Relaxed structures from a DFT study of BMe3 adsorbed on fluorinated α-Al2O3(0001), with 15.3 bridging F per nm²

They can include metastable forms and reference structures, such as a clean host or a free molecule. Learned potentials proposed many of the starting structures, and made any amorphous part.

A slab (Al42BC3F42H9O42), relaxed in r2SCAN+rVV10 with the first 28 atoms held:
139
Lattice="12.5758 0 0 -6.2879 10.891 0 0 0 27" pbc="T T F"
F 10.91 0.639 5
F 1.387 1.123 5.001
F 3.873 1.349 5.001
F 6.419 2.195 5.001
F 9.472 2.679 5
F -0.618 2.905 5
F 1.928 3.751 5
F 4.981 4.235 5
F 7.466 4.461 5
F -2.563 5.307 5
F 0.489 5.791 5
F 2.975 6.017 5
F 5.521 6.863 5
F -4.002 7.347 5
F -1.516 7.573 5
F 1.03 8.419 5.001
F 4.082 8.903 5
F 6.568 9.129 5
F -3.462 9.975 5
F -0.409 10.459 5
F 2.077 10.684 5
Al 5.391 1.038 5.824
Al 0.899 2.593 5.824
Al 8.984 4.149 5.824
Al 4.492 5.705 5.824
Al 0.001 7.261 5.824
Al -4.49 8.817 5.824
Al 3.594 10.373 5.824
Al 2.696 0.519 6.153
Al 10.78 2.075 6.152
Al 6.289 3.631 6.153
Al 1.797 5.186 6.152
Al -2.694 6.742 6.152
Al 5.391 8.298 6.152
Al 0.899 9.854 6.153
O 4.28 0.076 7.066
O 6.778 0.556 7.066
O 9.605 0.924 7.066
O -0.212 1.632 7.066
O 2.287 2.112 7.066
O 5.114 2.48 7.066
O 7.873 3.188 7.066
O 10.371 3.668 7.066
O 0.622 4.035 7.066
O 3.382 4.744 7.065
O 5.88 5.224 7.066
O 8.707 5.592 7.066
O -1.11 6.3 7.066
O 1.388 6.779 7.066
O 4.215 7.148 7.066
O 6.975 7.856 7.066
O -3.103 8.335 7.066
O -0.276 8.703 7.066
O 2.484 9.412 7.066
O 4.982 9.891 7.066
O -4.768 10.259 7.066
Al 0.001 0 7.881
Al 8.085 1.556 7.881
Al 3.594 3.112 7.881
Al -0.897 4.668 7.88
Al 7.187 6.224 7.881
Al 2.696 7.779 7.881
Al -1.796 9.335 7.881
Al 5.391 1.037 8.426
Al 0.899 2.593 8.425
Al 8.984 4.149 8.426
Al 4.493 5.705 8.425
Al 0.001 7.262 8.425
Al -4.491 8.816 8.426
Al 3.594 10.372 8.426
O 8.362 0.113 9.242
O 11.189 0.482 9.242
O 1.112 0.961 9.241
O 3.87 1.668 9.241
O 6.698 2.038 9.241
O 9.197 2.517 9.242
O -0.621 3.224 9.242
O 2.206 3.594 9.241
O 4.706 4.073 9.242
O 7.463 4.78 9.242
O -2.286 5.15 9.242
O 0.213 5.628 9.24
O 2.972 6.336 9.24
O 5.799 6.706 9.242
O 8.299 7.184 9.242
O -1.52 7.892 9.242
O 1.307 8.263 9.241
O 3.808 8.74 9.242
O 6.565 9.447 9.242
O -3.184 9.817 9.242
O -0.684 10.296 9.242
Al 2.695 0.518 10.161
Al 10.78 2.074 10.163
Al 6.29 3.63 10.162
Al 1.797 5.188 10.158
Al -2.694 6.742 10.164
Al 5.39 8.297 10.164
Al 0.899 9.854 10.163
Al 8.086 1.556 10.477
Al 3.596 3.112 10.477
Al -0.898 4.667 10.475
Al 7.187 6.223 10.477
Al 2.695 7.78 10.476
Al -1.796 9.336 10.477
Al -6.287 10.889 10.476
F 7.056 0.401 11.311
F 9.601 1.242 11.31
F -0.484 1.468 11.31
F 2.562 1.958 11.308
F 5.112 2.794 11.305
F 7.601 3.025 11.31
F -1.924 3.512 11.312
F 0.618 4.353 11.307
F 3.107 4.582 11.309
F 6.157 5.068 11.311
F 8.702 5.91 11.311
F -1.382 6.136 11.311
F 1.662 6.625 11.303
F 4.209 7.464 11.312
F 6.7 7.691 11.312
F -2.824 8.18 11.311
F -0.281 9.022 11.311
F 2.209 9.248 11.311
F 5.26 9.735 11.311
F -4.773 10.579 11.312
F -2.283 10.805 11.311
H 0.828 2.541 13.302
H 4.409 3.923 13.793
H 3.756 2.265 13.893
H 1.03 5.719 13.882
H 2.787 6.015 13.958
C 0.996 2.869 14.337
C 3.671 3.283 14.281
B 2.211 3.858 14.294
C 1.968 5.405 14.346
H 0.056 3.306 14.682
H 1.199 1.952 14.898
H 3.98 3.223 15.335
H 1.863 5.661 15.411

A slab (Al42BC3F42H9O42), relaxed in r2SCAN+rVV10 with the first 28 atoms held:
139
Lattice="12.5758 0 0 -6.2879 10.891 0 0 0 27" pbc="T T F"
F 10.91 0.639 5
F 1.387 1.123 5.001
F 3.873 1.349 5.001
F 6.419 2.195 5.001
F 9.472 2.679 5
F -0.618 2.905 5
F 1.928 3.751 5
F 4.981 4.235 5
F 7.466 4.461 5
F -2.563 5.307 5
F 0.489 5.791 5
F 2.975 6.017 5
F 5.521 6.863 5
F -4.002 7.347 5
F -1.516 7.573 5
F 1.03 8.419 5.001
F 4.082 8.903 5
F 6.568 9.129 5
F -3.462 9.975 5
F -0.409 10.459 5
F 2.077 10.684 5
Al 5.391 1.038 5.824
Al 0.899 2.593 5.824
Al 8.984 4.149 5.824
Al 4.492 5.705 5.824
Al 0.001 7.261 5.824
Al -4.49 8.817 5.824
Al 3.594 10.373 5.824
Al 2.696 0.519 6.153
Al 10.78 2.075 6.152
Al 6.289 3.631 6.153
Al 1.797 5.186 6.152
Al -2.694 6.742 6.152
Al 5.391 8.298 6.152
Al 0.899 9.854 6.152
O 4.28 0.076 7.066
O 6.779 0.556 7.066
O 9.605 0.924 7.066
O -0.212 1.632 7.065
O 2.287 2.112 7.065
O 5.114 2.48 7.066
O 7.873 3.188 7.066
O 10.371 3.668 7.065
O 0.622 4.036 7.065
O 3.382 4.743 7.065
O 5.88 5.224 7.066
O 8.707 5.591 7.066
O -1.11 6.3 7.065
O 1.389 6.78 7.065
O 4.216 7.147 7.065
O 6.975 7.855 7.065
O -3.102 8.335 7.065
O -0.276 8.703 7.066
O 2.483 9.412 7.065
O 4.982 9.892 7.065
O -4.767 10.259 7.065
Al 0.001 0 7.88
Al 8.086 1.556 7.881
Al 3.594 3.111 7.881
Al -0.897 4.668 7.881
Al 7.187 6.224 7.881
Al 2.696 7.78 7.88
Al -1.795 9.335 7.881
Al 5.391 1.037 8.426
Al 0.899 2.593 8.425
Al 8.984 4.149 8.426
Al 4.493 5.705 8.425
Al 0.001 7.261 8.425
Al -4.49 8.816 8.425
Al 3.594 10.373 8.425
O 8.362 0.113 9.242
O 11.189 0.483 9.241
O 1.113 0.96 9.24
O 3.871 1.668 9.241
O 6.698 2.038 9.242
O 9.198 2.517 9.242
O -0.621 3.224 9.241
O 2.208 3.594 9.239
O 4.706 4.073 9.243
O 7.464 4.78 9.242
O -2.285 5.149 9.243
O 0.214 5.629 9.24
O 2.973 6.336 9.239
O 5.8 6.705 9.24
O 8.3 7.184 9.241
O -1.519 7.892 9.242
O 1.308 8.262 9.241
O 3.808 8.741 9.239
O 6.566 9.448 9.24
O -3.183 9.817 9.241
O -0.683 10.296 9.242
Al 2.696 0.517 10.16
Al 10.781 2.075 10.163
Al 6.289 3.63 10.163
Al 1.797 5.186 10.155
Al -2.693 6.742 10.163
Al 5.392 8.299 10.16
Al 0.9 9.853 10.163
Al 0.001 0 10.475
Al 8.086 1.556 10.476
Al 3.594 3.11 10.477
Al -0.896 4.667 10.477
Al 7.188 6.224 10.476
Al 2.697 7.779 10.475
Al -1.795 9.335 10.476
F 7.057 0.4 11.311
F 9.601 1.242 11.311
F -0.483 1.469 11.31
F 2.56 1.955 11.303
F 5.109 2.798 11.311
F 7.6 3.024 11.311
F -1.924 3.512 11.312
F 0.623 4.347 11.302
F 3.108 4.583 11.307
F 6.158 5.07 11.312
F 8.703 5.909 11.31
F -1.379 6.136 11.311
F 1.667 6.623 11.306
F 4.214 7.465 11.303
F 6.702 7.692 11.31
F -2.823 8.18 11.311
F -0.28 9.021 11.311
F 2.211 9.246 11.311
F 5.26 9.736 11.309
F -4.772 10.576 11.309
F -2.282 10.804 11.309
H 4.224 6.001 13.454
H 2.379 2.77 13.742
H 0.577 6.008 13.691
H 4.042 3.355 14.014
H 3.017 7.132 14.106
H 0.268 4.341 14.24
C 3.462 6.142 14.225
C 2.996 3.474 14.307
B 2.449 4.944 14.255
C 0.908 5.216 14.369
H 4.017 6.143 15.173
H 2.921 3.14 15.352
H 0.722 5.613 15.377

A slab (Al42BC3F42H9O42), relaxed in r2SCAN+rVV10 with the first 28 atoms held:
139
Lattice="12.5758 0 0 -6.2879 10.891 0 0 0 27" pbc="T T F"
F 10.91 0.639 5
F 1.387 1.123 5.001
F 3.873 1.349 5.001
F 6.419 2.195 5.001
F 9.472 2.679 5
F -0.618 2.905 5
F 1.928 3.751 5
F 4.981 4.235 5
F 7.466 4.461 5
F -2.563 5.307 5
F 0.489 5.791 5
F 2.975 6.017 5
F 5.521 6.863 5
F -4.002 7.347 5
F -1.516 7.573 5
F 1.03 8.419 5.001
F 4.082 8.903 5
F 6.568 9.129 5
F -3.462 9.975 5
F -0.409 10.459 5
F 2.077 10.684 5
Al 5.391 1.038 5.824
Al 0.899 2.593 5.824
Al 8.984 4.149 5.824
Al 4.492 5.705 5.824
Al 0.001 7.261 5.824
Al -4.49 8.817 5.824
Al 3.594 10.373 5.824
Al 2.696 0.519 6.153
Al 10.78 2.075 6.152
Al 6.289 3.631 6.153
Al 1.797 5.186 6.152
Al -2.694 6.742 6.152
Al 5.391 8.298 6.152
Al 0.899 9.854 6.153
O 4.28 0.076 7.066
O 6.778 0.556 7.066
O 9.605 0.924 7.066
O -0.212 1.632 7.066
O 2.287 2.112 7.066
O 5.114 2.48 7.066
O 7.873 3.188 7.066
O 10.371 3.668 7.066
O 0.622 4.036 7.065
O 3.382 4.744 7.065
O 5.88 5.224 7.066
O 8.706 5.591 7.065
O -1.11 6.3 7.066
O 1.388 6.779 7.066
O 4.215 7.147 7.066
O 6.975 7.856 7.065
O -3.103 8.336 7.066
O -0.276 8.704 7.066
O 2.483 9.412 7.066
O 4.982 9.891 7.066
O -4.768 10.259 7.066
Al 0.001 0 7.88
Al 8.085 1.556 7.881
Al 3.594 3.112 7.88
Al -0.898 4.668 7.881
Al 7.187 6.224 7.881
Al 2.696 7.779 7.881
Al -1.795 9.335 7.882
Al 5.391 1.037 8.425
Al 0.898 2.594 8.425
Al 8.983 4.149 8.426
Al 4.492 5.705 8.426
Al 0.001 7.261 8.426
Al -4.491 8.816 8.426
Al 3.594 10.372 8.426
O 8.362 0.113 9.241
O 11.188 0.482 9.242
O 1.111 0.961 9.24
O 3.87 1.669 9.24
O 6.697 2.038 9.242
O 9.197 2.517 9.242
O -0.621 3.224 9.242
O 2.205 3.595 9.24
O 4.705 4.073 9.242
O 7.463 4.779 9.242
O -2.286 5.15 9.241
O 0.214 5.629 9.242
O 2.972 6.336 9.242
O 5.799 6.706 9.242
O 8.298 7.184 9.24
O -1.519 7.892 9.241
O 1.307 8.262 9.242
O 3.807 8.74 9.242
O 6.565 9.447 9.242
O -3.184 9.819 9.242
O -0.685 10.296 9.243
Al 2.694 0.52 10.159
Al 10.781 2.075 10.164
Al 6.289 3.63 10.162
Al 1.797 5.187 10.163
Al -2.695 6.741 10.161
Al 5.391 8.298 10.163
Al 0.899 9.853 10.162
Al 0 0 10.476
Al 8.086 1.556 10.476
Al 3.592 3.113 10.474
Al -0.898 4.668 10.477
Al 7.187 6.223 10.476
Al 2.696 7.779 10.476
Al -1.797 9.335 10.479
F 7.057 0.4 11.308
F 9.6 1.242 11.311
F -0.484 1.468 11.311
F 2.561 1.958 11.303
F 5.106 2.797 11.31
F 7.596 3.022 11.312
F -1.926 3.513 11.311
F 0.617 4.354 11.31
F 3.107 4.58 11.311
F 6.157 5.067 11.31
F 8.701 5.908 11.309
F -1.384 6.137 11.31
F 1.666 6.625 11.311
F 4.21 7.466 11.311
F 6.702 7.692 11.311
F -2.831 8.179 11.303
F -0.282 9.022 11.312
F 2.209 9.248 11.31
F 5.26 9.736 11.311
F -4.771 10.575 11.308
F -2.281 10.809 11.31
H 5.612 1.204 13.316
H -1.595 9.027 13.801
H -3.375 9.179 13.817
H 1.847 0.734 13.853
H 2.874 2.164 14.128
B 3.989 0.212 14.306
C 5.409 0.872 14.344
C -2.444 9.543 14.258
C 2.711 1.118 14.398
H 6.225 0.202 14.62
H 5.455 1.778 14.953
H -2.452 9.209 15.307
H 2.417 1.122 15.459

A slab (Al42BC3F42H9O42), relaxed in r2SCAN+rVV10 with the first 28 atoms held:
139
Lattice="12.5758 0 0 -6.2879 10.891 0 0 0 27" pbc="T T F"
F 10.91 0.639 5
F 1.387 1.123 5.001
F 3.873 1.349 5.001
F 6.419 2.195 5.001
F 9.472 2.679 5
F -0.618 2.905 5
F 1.928 3.751 5
F 4.981 4.235 5
F 7.466 4.461 5
F -2.563 5.307 5
F 0.489 5.791 5
F 2.975 6.017 5
F 5.521 6.863 5
F -4.002 7.347 5
F -1.516 7.573 5
F 1.03 8.419 5.001
F 4.082 8.903 5
F 6.568 9.129 5
F -3.462 9.975 5
F -0.409 10.459 5
F 2.077 10.684 5
Al 5.391 1.038 5.824
Al 0.899 2.593 5.824
Al 8.984 4.149 5.824
Al 4.492 5.705 5.824
Al 0.001 7.261 5.824
Al -4.49 8.817 5.824
Al 3.594 10.373 5.824
Al 2.696 0.519 6.153
Al 10.78 2.075 6.153
Al 6.289 3.631 6.153
Al 1.797 5.186 6.152
Al -2.694 6.742 6.152
Al 5.391 8.298 6.152
Al 0.899 9.854 6.153
O 4.28 0.076 7.066
O 6.778 0.556 7.066
O 9.605 0.924 7.066
O -0.212 1.632 7.066
O 2.287 2.112 7.067
O 5.114 2.48 7.066
O 7.873 3.188 7.066
O 10.371 3.668 7.066
O 0.622 4.036 7.066
O 3.381 4.744 7.066
O 5.88 5.224 7.066
O 8.707 5.592 7.066
O -1.11 6.3 7.066
O 1.388 6.779 7.066
O 4.215 7.148 7.066
O 6.975 7.856 7.066
O -3.103 8.335 7.066
O -0.276 8.703 7.066
O 2.483 9.412 7.066
O 4.982 9.891 7.066
O -4.767 10.259 7.066
Al 0.001 0 7.881
Al 8.085 1.556 7.881
Al 3.594 3.112 7.882
Al -0.897 4.668 7.881
Al 7.187 6.223 7.881
Al 2.696 7.779 7.88
Al -1.796 9.335 7.881
Al 5.39 1.037 8.426
Al 0.899 2.593 8.427
Al 8.984 4.149 8.426
Al 4.493 5.705 8.426
Al 0 7.261 8.426
Al -4.491 8.816 8.426
Al 3.594 10.373 8.426
O 8.362 0.113 9.243
O 11.188 0.482 9.243
O 1.112 0.96 9.241
O 3.87 1.669 9.242
O 6.698 2.038 9.242
O 9.197 2.517 9.243
O -0.621 3.224 9.243
O 2.206 3.595 9.244
O 4.705 4.073 9.243
O 7.464 4.78 9.241
O -2.285 5.15 9.243
O 0.214 5.628 9.241
O 2.972 6.337 9.24
O 5.799 6.706 9.242
O 8.299 7.184 9.243
O -1.519 7.892 9.243
O 1.307 8.263 9.24
O 3.807 8.74 9.242
O 6.565 9.447 9.242
O -3.184 9.817 9.242
O -0.684 10.296 9.242
Al 2.695 0.518 10.162
Al 10.78 2.074 10.164
Al 6.289 3.63 10.162
Al 1.796 5.188 10.16
Al -2.694 6.742 10.165
Al 5.39 8.298 10.163
Al 0.898 9.855 10.164
Al 0.001 -0.001 10.477
Al 8.085 1.556 10.477
Al 3.593 3.111 10.48
Al -0.897 4.667 10.476
Al 7.188 6.223 10.476
Al 2.694 7.781 10.474
Al -1.796 9.336 10.477
F 7.057 0.402 11.312
F 9.6 1.243 11.312
F -0.485 1.467 11.312
F 2.559 1.956 11.304
F 5.109 2.797 11.311
F 7.599 3.024 11.311
F -1.925 3.512 11.312
F 0.619 4.354 11.311
F 3.111 4.586 11.312
F 6.158 5.067 11.306
F 8.702 5.91 11.311
F -1.383 6.135 11.312
F 1.661 6.626 11.302
F 4.207 7.466 11.311
F 6.698 7.689 11.313
F -2.824 8.18 11.312
F -0.281 9.023 11.312
F 2.209 9.248 11.311
F 5.259 9.735 11.311
F -4.773 10.576 11.31
F -2.283 10.804 11.311
H 4.884 6.139 13.44
H 3.86 2.713 13.719
H 1.244 5.497 13.764
H 2.101 2.96 13.901
C 3.087 3.278 14.247
H 5.583 4.693 14.191
H 2.315 6.853 14.194
B 3.322 4.829 14.251
C 4.774 5.421 14.26
C 2.094 5.799 14.381
H 4.921 6.018 15.168
H 3.165 2.954 15.296
H 1.735 5.73 15.417

The free adsorbate (BC3H9), relaxed in r2SCAN+rVV10:
13
BC3H9
B 0.008 0.002 -0.028
C -1.216 -0.976 0.003
H -1.42 -1.237 -1.046
H -2.14 -0.546 0.395
H -1.014 -1.927 0.503
C 1.465 -0.572 -0.058
H 1.539 -1.614 -0.373
H 2.169 0.034 -0.633
H 1.831 -0.539 0.979
C -0.24 1.549 0.018
H 0.603 2.167 -0.295
H -0.451 1.805 1.066
H -1.135 1.854 -0.531
